Relaxed structures: P3121 Se(10-10) on P-3m1 HfS2(0001)

4 cells of Se(10-10) on 7 of HfS2(0001), with [0001] along [5-4-10]; the film is strained by −3.6% and −4.6% in the plane and +5.6% along its normal. The learned potential PET-MAD placed the film on the substrate, for up to three pairs of terminations. DFT then relaxed up to 6 Å on each side of the interface, with the rest of the substrate held and the rest of the film rigid, and the same atoms of each slab alone.

The interface (Hf28S56Se72), relaxed in r2SCAN+rVV10:
156
Lattice="-1.8149 9.4306 0 -7.2596 -6.287 0 0 0 60.48" pbc="T T F"
S -7.261 -2.104 7.654
S -3.632 -2.104 7.654
S -5.446 1.04 7.654
S -1.817 1.04 7.654
S -7.261 4.183 7.654
S -3.631 4.183 7.654
S -1.817 7.327 7.654
Hf -5.45 -3.157 9.09
Hf -7.265 -0.014 9.09
Hf -3.635 -0.014 9.09
Hf -5.45 3.13 9.09
Hf -1.82 3.13 9.09
Hf -3.635 6.273 9.09
Hf -1.82 9.417 9.09
S -7.263 -4.199 10.524
S -5.448 -1.055 10.524
S -1.818 -1.055 10.524
S -7.263 2.088 10.524
S -3.633 2.088 10.524
S -5.448 5.232 10.524
S -1.818 5.232 10.524
S -7.26 -2.096 13.535
S -3.63 -2.096 13.535
S -5.445 1.048 13.535
S -1.815 1.048 13.535
S -7.26 4.191 13.535
S -3.63 4.191 13.535
S -1.815 7.335 13.535
Hf -5.445 -3.143 14.971
Hf -7.26 0 14.971
Hf -3.63 0 14.971
Hf 0 0 14.971
Hf -5.445 3.143 14.971
Hf -1.815 3.144 14.971
Hf -3.63 6.287 14.971
S -7.26 -4.191 16.407
S -5.445 -1.048 16.407
S -1.815 -1.048 16.407
S -7.26 2.096 16.407
S -3.63 2.096 16.407
S -5.445 5.239 16.407
S -1.815 5.239 16.407
S -7.26 -2.096 19.421
S -3.63 -2.096 19.421
S -5.445 1.048 19.421
S -1.815 1.048 19.421
S -7.26 4.191 19.421
S -3.63 4.191 19.421
S -1.815 7.335 19.421
Hf -5.445 -3.143 20.856
Hf -7.26 0 20.856
Hf -3.63 0 20.856
Hf 0 0 20.856
Hf -5.445 3.143 20.856
Hf -1.815 3.144 20.856
Hf -3.63 6.287 20.856
S -7.26 -4.191 22.292
S -5.445 -1.048 22.292
S -1.815 -1.048 22.292
S -7.26 2.096 22.292
S -3.63 2.096 22.292
S -5.445 5.239 22.292
S -1.815 5.239 22.292
S -7.217 -2.115 25.276
S -3.583 -2.113 25.273
S -5.395 1.038 25.282
S -1.765 1.033 25.283
S -7.212 4.167 25.283
S -3.586 4.166 25.281
S -1.766 7.321 25.277
Hf -5.399 -3.165 26.711
Hf -7.213 -0.02 26.703
Hf -3.58 -0.015 26.709
Hf -9.024 3.129 26.722
Hf -5.396 3.129 26.732
Hf -1.767 3.127 26.725
Hf -3.586 6.262 26.704
S -5.386 -1.067 28.137
S -1.762 -1.079 28.144
S -7.212 -4.205 28.16
S -7.212 2.068 28.164
S -3.58 2.078 28.17
S -5.401 5.227 28.158
S -1.764 5.228 28.151
Se -7.443 3.694 31.132
Se -3.398 4.404 31.146
Se -6.616 -1.037 31.197
Se -2.481 -0.175 31.165
Se -3.593 -2.118 31.924
Se -7.695 -2.956 32.047
Se -8.619 1.817 31.969
Se -4.559 2.556 32.058
Se -5.894 -4.242 32.928
Se -3.664 5.987 32.863
Se -6.909 0.492 32.962
Se -2.797 1.265 33
Se -4.436 -0.857 35.134
Se -0.334 -0.058 35.129
Se -5.318 3.875 35.134
Se -1.253 4.65 35.137
Se -3.281 7.492 36.042
Se -5.564 -2.734 36.057
Se -6.453 1.996 36.056
Se -2.382 2.773 36.069
Se -4.685 0.67 36.929
Se -0.602 1.456 36.929
Se -5.593 5.385 36.929
Se -1.509 6.171 36.929
Se -6.424 -1.274 39.094
Se -2.34 -0.488 39.094
Se -7.331 3.441 39.094
Se -3.248 4.227 39.094
Se -7.587 -3.149 39.978
Se -3.503 -2.363 39.978
Se -8.495 1.566 39.978
Se -4.411 2.352 39.978
Se -5.819 -4.438 40.873
Se -6.727 0.277 40.873
Se -2.643 1.063 40.873
Se -3.551 5.778 40.873
Se -4.382 -0.881 43.037
Se -0.298 -0.095 43.037
Se -5.289 3.834 43.037
Se -1.206 4.62 43.037
Se -5.545 -2.756 43.921
Se -6.453 1.959 43.921
Se -2.369 2.745 43.921
Se -3.277 7.461 43.921
Se -4.685 0.67 44.817
Se -0.602 1.456 44.817
Se -5.593 5.385 44.817
Se -1.509 6.171 44.817
Se -6.424 -1.274 46.981
Se -2.34 -0.488 46.981
Se -7.331 3.441 46.981
Se -3.248 4.227 46.981
Se -7.587 -3.149 47.865
Se -3.503 -2.363 47.865
Se -8.495 1.566 47.865
Se -4.411 2.352 47.865
Se -5.842 -4.467 48.759
Se -6.75 0.248 48.759
Se -2.666 1.034 48.759
Se -3.573 5.749 48.759
Se -4.383 -1.121 51.05
Se -5.29 3.595 51.05
Se -1.207 4.38 51.05
Se -2.114 9.096 51.05
Se -5.518 -2.975 51.99
Se -6.425 1.741 51.99
Se -2.342 2.527 51.99
Se -3.249 7.242 51.99
Se -4.684 0.409 52.823
Se -0.6 1.195 52.823
Se -5.591 5.125 52.823
Se -1.508 5.91 52.823

The strained slab of P3121 Se(10-10) alone (Se72), relaxed in r2SCAN+rVV10:
72
Lattice="-1.8149 9.4306 0 -7.2596 -6.287 0 0 0 35.84" pbc="T T F"
Se -6.505 -1.017 7.055
Se -2.422 -0.232 7.054
Se -7.413 3.698 7.055
Se -3.33 4.484 7.054
Se -7.627 -2.904 7.926
Se -3.543 -2.119 7.926
Se -8.535 1.812 7.926
Se -4.451 2.597 7.926
Se -5.876 -4.227 8.839
Se -6.784 0.489 8.839
Se -2.7 1.274 8.839
Se -3.607 5.989 8.839
Se -4.398 -0.845 11.104
Se -0.315 -0.059 11.104
Se -5.306 3.87 11.104
Se -1.222 4.656 11.104
Se -5.537 -2.725 12.01
Se -6.445 1.99 12.011
Se -2.361 2.776 12.011
Se -3.268 7.491 12.011
Se -4.669 0.672 12.898
Se -0.586 1.458 12.898
Se -5.577 5.387 12.898
Se -1.493 6.173 12.898
Se -6.408 -1.272 15.062
Se -2.325 -0.486 15.062
Se -7.316 3.443 15.062
Se -3.232 4.229 15.062
Se -7.572 -3.147 15.946
Se -3.488 -2.361 15.946
Se -8.479 1.568 15.946
Se -4.395 2.354 15.946
Se -5.804 -4.437 16.842
Se -6.711 0.279 16.842
Se -2.628 1.065 16.842
Se -3.535 5.78 16.842
Se -4.366 -0.879 19.006
Se -0.283 -0.093 19.006
Se -5.274 3.836 19.006
Se -1.19 4.622 19.006
Se -5.53 -2.754 19.89
Se -6.437 1.961 19.89
Se -2.354 2.747 19.89
Se -3.261 7.462 19.89
Se -4.669 0.672 20.786
Se -0.586 1.458 20.786
Se -5.577 5.387 20.786
Se -1.493 6.173 20.786
Se -6.408 -1.272 22.95
Se -2.325 -0.486 22.95
Se -7.316 3.443 22.95
Se -3.232 4.229 22.95
Se -7.572 -3.147 23.834
Se -3.488 -2.361 23.834
Se -8.479 1.568 23.834
Se -4.395 2.354 23.834
Se -5.826 -4.465 24.728
Se -6.734 0.25 24.728
Se -2.65 1.036 24.728
Se -3.558 5.751 24.728
Se -4.367 -1.119 27.019
Se -5.274 3.596 27.019
Se -1.191 4.382 27.019
Se -2.098 9.098 27.019
Se -5.502 -2.973 27.959
Se -6.41 1.743 27.959
Se -2.326 2.528 27.959
Se -3.234 7.244 27.959
Se -4.668 0.411 28.792
Se -0.585 1.197 28.792
Se -5.576 5.126 28.792
Se -1.492 5.912 28.792
